Relaxed structures: Pnma LaYO3(001) on F-43m CdSe(110)

1 cell of LaYO3(001) on 2 of CdSe(110), with [100] along [001]; the film is strained by +1.8% and +0.6% in the plane and −1.0% along its normal. The learned potential PET-MAD placed the film on the substrate, for up to three pairs of terminations. DFT then relaxed up to 6 Å on each side of the interface, with the rest of the substrate held and the rest of the film rigid, and the same atoms of each slab alone.

The strained slab of Pnma LaYO3(001) alone (14 La, 42 O and 14 Y atoms), relaxed in r2SCAN+rVV10:
70
Lattice="0 6.1109 0 -8.6421 0 0 0 0 32" pbc="T T F"
O -6.825 4.326 6.538
O -2.077 4.323 6.544
O -4.45 6.005 7.028
La -4.452 3.652 7.127
La -0.128 3.302 7.218
Y -6.597 0.238 7.391
Y -2.304 0.235 7.397
O -0.13 0.844 7.645
O -5.965 2.231 8.391
O -2.947 2.225 8.396
O -6.307 5.544 9.323
O -2.594 5.541 9.332
O -0.133 3.839 9.427
La -4.451 0.78 10.043
Y -6.603 3.484 10.177
Y -2.303 3.478 10.18
La -0.126 0.101 10.347
O -4.455 3.159 10.903
O -1.637 1.682 11.345
O -7.265 1.698 11.353
O -7.264 4.73 11.945
O -1.681 4.683 11.981
O -4.449 0.07 12.339
La -0.135 3.189 12.979
Y -6.611 0.439 13.094
Y -2.289 0.438 13.098
La -4.446 3.802 13.214
O -0.133 0.807 13.852
O -5.973 2.268 14.24
O -2.911 2.3 14.217
O -5.964 5.318 14.85
O -2.904 5.358 14.883
O -0.134 3.861 15.244
La -4.445 0.746 15.883
Y -6.612 3.495 16.001
Y -2.291 3.495 16
La -0.135 0.133 16.117
O -4.451 3.125 16.758
O -1.677 1.63 17.119
O -7.255 1.669 17.145
O -7.264 4.73 17.755
O -1.681 4.683 17.791
O -4.449 0.07 18.149
La -0.135 3.189 18.789
Y -6.611 0.439 18.904
Y -2.289 0.438 18.908
La -4.446 3.802 19.023
O -0.133 0.807 19.662
O -2.911 2.3 20.027
O -5.973 2.268 20.05
O -5.964 5.318 20.66
O -2.904 5.358 20.693
O -0.128 3.846 21.084
La -4.454 0.807 21.65
Y -6.63 3.521 21.837
Y -2.272 3.526 21.835
La -0.14 0.109 21.975
O -4.449 3.18 22.577
O -6.881 1.44 22.66
O -2.026 1.45 22.667
O -7.29 4.768 23.61
O -1.617 4.768 23.617
O -4.454 0.02 24.438
Y -6.625 0.67 24.613
Y -2.284 0.67 24.617
La -4.451 3.708 24.795
O -0.132 1.028 24.933
La -0.135 3.379 24.924
O -6.413 2.696 25.464
O -2.49 2.696 25.473
